Relaxed crystal structures

Cs2CaNiF6 (Fm-3m), relaxed in r2SCAN:
{"group": "Fm-3m", "cell": {"a": 8.671}, "sites": [["Cs", "8c", 0.25, 0.25, 0.25], ["Ca", "4a", 0, 0, 0], ["Ni", "4b", 0.5, 0.5, 0.5], ["F", "24e", 0.2635, 0, 0]]}

CaMgAlF7 (Imma), relaxed in r2SCAN:
{"group": "Imma", "cell": {"a": 7.179, "b": 9.812, "c": 6.965}, "sites": [["Ca", "4d", 0.25, 0.25, 0.75], ["Mg", "4c", 0.25, 0.25, 0.25], ["Al", "4b", 0, 0, 0.5], ["F", "4e", 0, 0.25, 0.1347], ["F", "8h", 0, 0.4078, 0.7359], ["F", "16j", 0.18, 0.382, 0.4439]]}

CaMgAlF7 (Imma), relaxed in r2SCAN:
{"group": "Imma", "cell": {"a": 7.092, "b": 9.985, "c": 6.944}, "sites": [["Ca", "4d", 0.25, 0.25, 0.75], ["Al", "4c", 0.25, 0.25, 0.25], ["Mg", "4b", 0, 0, 0.5], ["F", "4e", 0, 0.25, 0.1797], ["F", "8h", 0, 0.3925, 0.7403], ["F", "16j", 0.2043, 0.3729, 0.4308]]}

CaMgScF7 (Imma), relaxed in r2SCAN:
{"group": "Imma", "cell": {"a": 7.518, "b": 10.232, "c": 7.341}, "sites": [["Ca", "4d", 0.25, 0.25, 0.75], ["Sc", "4c", 0.25, 0.25, 0.25], ["Mg", "4b", 0, 0, 0.5], ["F", "4e", 0, 0.25, 0.1547], ["F", "8h", 0, 0.3878, 0.7345], ["F", "16j", 0.1932, 0.378, 0.4446]]}

NaCaAlF6 (P-6c2), relaxed in r2SCAN:
{"group": "P-6c2", "cell": {"a": 5.22, "c": 9.782}, "sites": [["Ca", "2b", 0, 0, 0.25], ["Na", "2c", "1/3", "2/3", 0], ["Al", "2e", "2/3", "1/3", 0], ["F", "12l", 0.3758, 0.0559, 0.107]]}
